Relaxed structures: I41/amd Sn(101) on R-3m Pt3Te4(0001)

4 cells of Sn(101) on 6 of Pt3Te4(0001), with [10-1] along [10-10]; the film is strained by +4.1% and +2.7% in the plane and −3.1% along its normal. The learned potential PET-MAD placed the film on the substrate, for up to three pairs of terminations. DFT then relaxed up to 6 Å on each side of the interface, with the rest of the substrate held and the rest of the film rigid, and the same atoms of each slab alone.

The interface (Pt18Sn40Te24), relaxed in r2SCAN+rVV10:
82
Lattice="0 6.923 0 -11.9909 0 0 0 0 38.4" pbc="T T F"
Te -8.005 2.303 7.567
Te -4.008 2.303 7.567
Te -0.011 2.303 7.567
Te -10.004 5.765 7.567
Te -6.007 5.765 7.567
Te -2.01 5.765 7.567
Pt -10.004 1.148 8.971
Pt -6.007 1.148 8.971
Pt -2.01 1.148 8.971
Pt -8.005 4.609 8.971
Pt -4.008 4.609 8.971
Pt -0.011 4.609 8.971
Te -10.004 3.458 10.357
Te -6.007 3.458 10.357
Te -2.01 3.458 10.357
Te -8.005 6.92 10.357
Te -4.008 6.92 10.357
Te -0.011 6.92 10.357
Te -7.991 2.28 13.048
Te -3.991 2.272 13.033
Te -6.003 5.735 13.025
Te -0.001 2.306 13.06
Te -2.013 5.746 13.053
Te -9.994 5.761 13.061
Pt -9.998 1.144 14.285
Pt -5.992 1.111 14.259
Pt -1.993 1.127 14.28
Pt -7.996 4.585 14.275
Pt -4.008 4.575 14.264
Pt -0.004 4.613 14.285
Pt -8 0.011 15.724
Pt -6.011 3.439 15.734
Pt -9.993 3.484 15.749
Pt -2.002 3.483 15.732
Pt -3.98 6.908 15.726
Pt -0.004 0.014 15.765
Te -3.984 2.292 16.914
Te -6.002 5.759 16.898
Te -8.025 2.29 16.969
Te -0.023 2.315 16.966
Te -9.962 5.769 16.982
Te -1.992 5.755 16.991
Sn -9.273 2.114 19.918
Sn -3.411 2.078 19.861
Sn -6.344 5.553 19.858
Sn -0.364 1.692 19.993
Sn -9.368 5.132 20.018
Sn -0.441 5.594 19.985
Sn -6.333 1.58 20.308
Sn -3.409 5.039 20.253
Sn -9.39 0.198 22.484
Sn -0.351 3.632 22.473
Sn -3.357 0.281 22.571
Sn -6.38 3.751 22.583
Sn -3.361 3.396 22.938
Sn -6.377 6.86 22.945
Sn -9.367 3.289 22.978
Sn -0.373 6.727 22.996
Sn -6.371 2.071 25.184
Sn -0.376 2.071 25.184
Sn -9.369 5.532 25.184
Sn -3.373 5.532 25.184
Sn -9.371 1.654 25.809
Sn -3.376 1.654 25.809
Sn -6.374 5.115 25.809
Sn -0.378 5.115 25.809
Sn -6.372 0.363 28.017
Sn -0.377 0.363 28.017
Sn -9.37 3.825 28.017
Sn -3.375 3.825 28.017
Sn -9.369 0.018 28.453
Sn -3.374 0.018 28.453
Sn -6.372 3.479 28.453
Sn -0.376 3.479 28.453
Sn -9.365 2.197 30.634
Sn -3.369 2.197 30.634
Sn -6.367 5.659 30.634
Sn -0.372 5.659 30.634
Sn -6.369 1.694 30.948
Sn -0.374 1.694 30.948
Sn -9.367 5.156 30.948
Sn -3.372 5.156 30.948

The strained slab of I41/amd Sn(101) alone (Sn40), relaxed in r2SCAN+rVV10:
40
Lattice="0 6.923 0 -11.9909 0 0 0 0 24" pbc="T T F"
Sn -9.364 2.145 6.476
Sn -3.369 2.145 6.476
Sn -6.366 5.606 6.476
Sn -0.371 5.606 6.476
Sn -6.366 1.661 6.693
Sn -0.37 1.661 6.693
Sn -9.364 5.122 6.693
Sn -3.368 5.122 6.693
Sn -9.364 0.293 9.001
Sn -3.369 0.293 9.001
Sn -6.367 3.755 9.001
Sn -0.371 3.755 9.001
Sn -9.364 3.428 9.389
Sn -3.369 3.429 9.389
Sn -6.367 6.89 9.389
Sn -0.371 6.89 9.389
Sn -6.371 2.124 11.68
Sn -0.375 2.124 11.68
Sn -9.368 5.585 11.68
Sn -3.373 5.585 11.68
Sn -9.371 1.707 12.305
Sn -3.375 1.707 12.305
Sn -6.373 5.168 12.305
Sn -0.377 5.168 12.305
Sn -6.372 0.416 14.513
Sn -0.376 0.416 14.513
Sn -9.37 3.878 14.513
Sn -3.374 3.878 14.513
Sn -9.369 0.071 14.95
Sn -3.373 0.071 14.95
Sn -6.371 3.532 14.95
Sn -0.375 3.532 14.95
Sn -9.364 2.25 17.131
Sn -3.369 2.25 17.131
Sn -6.367 5.712 17.131
Sn -0.371 5.712 17.131
Sn -6.369 1.747 17.444
Sn -0.373 1.747 17.444
Sn -9.366 5.209 17.444
Sn -3.371 5.209 17.444

The interface (Pt18Sn40Te24), relaxed in r2SCAN+rVV10:
82
Lattice="0 6.923 0 -11.9909 0 0 0 0 36" pbc="T T F"
Te -11.989 2.305 6.501
Te -7.992 2.305 6.501
Te -3.995 2.305 6.501
Te -9.991 5.767 6.501
Te -5.994 5.767 6.501
Te -1.997 5.767 6.501
Pt -9.99 1.151 7.705
Pt -5.993 1.151 7.705
Pt -1.996 1.151 7.705
Pt -11.989 4.613 7.705
Pt -7.992 4.613 7.705
Pt -3.995 4.613 7.705
Pt -9.989 3.46 9.177
Pt -5.992 3.46 9.177
Pt -1.995 3.46 9.177
Pt -11.987 6.922 9.177
Pt -7.99 6.922 9.177
Pt -3.993 6.922 9.177
Te -11.986 2.308 10.407
Te -7.989 2.308 10.407
Te -3.992 2.308 10.407
Te -9.988 5.77 10.407
Te -5.991 5.77 10.407
Te -1.994 5.77 10.407
Te -10.012 1.137 13.033
Te -5.976 1.131 13.006
Te -8.004 4.593 13.005
Te -3.97 4.598 13.033
Te -1.985 1.141 13.061
Te -0.006 4.601 13.059
Pt -9.997 3.446 14.415
Pt -5.983 3.446 14.379
Pt -1.992 3.454 14.449
Pt -7.998 6.908 14.381
Pt -3.984 6.906 14.416
Pt 0.001 6.913 14.448
Te -7.988 2.284 15.775
Te -3.999 2.282 15.816
Te -9.985 5.743 15.814
Te -5.992 5.744 15.775
Te -11.975 2.311 15.867
Te -2.006 5.775 15.872
Sn -2.459 0.988 18.608
Sn -11.456 4.451 18.61
Sn -8.464 0.999 18.679
Sn -5.453 4.464 18.675
Sn -11.463 0.533 18.969
Sn -5.457 0.58 18.954
Sn -8.459 4.039 18.964
Sn -2.452 3.992 18.968
Sn -11.451 2.638 21.261
Sn -5.459 2.599 21.301
Sn -8.455 6.057 21.304
Sn -2.462 6.102 21.258
Sn -2.453 2.294 21.639
Sn -11.461 5.754 21.64
Sn -8.462 2.273 21.653
Sn -5.449 5.737 21.651
Sn -11.452 0.948 23.927
Sn -5.457 0.948 23.927
Sn -8.454 4.41 23.927
Sn -2.459 4.41 23.927
Sn -8.457 0.532 24.551
Sn -2.461 0.532 24.551
Sn -11.454 3.993 24.551
Sn -5.459 3.993 24.551
Sn -8.456 2.702 26.759
Sn -2.46 2.702 26.759
Sn -11.453 6.164 26.759
Sn -5.458 6.164 26.759
Sn -11.453 2.357 27.196
Sn -5.457 2.357 27.196
Sn -8.455 5.818 27.196
Sn -2.459 5.818 27.196
Sn -8.45 1.075 29.377
Sn -2.455 1.075 29.377
Sn -11.448 4.537 29.377
Sn -5.453 4.537 29.377
Sn -11.45 0.572 29.691
Sn -5.455 0.572 29.691
Sn -8.453 4.033 29.691
Sn -2.457 4.033 29.691
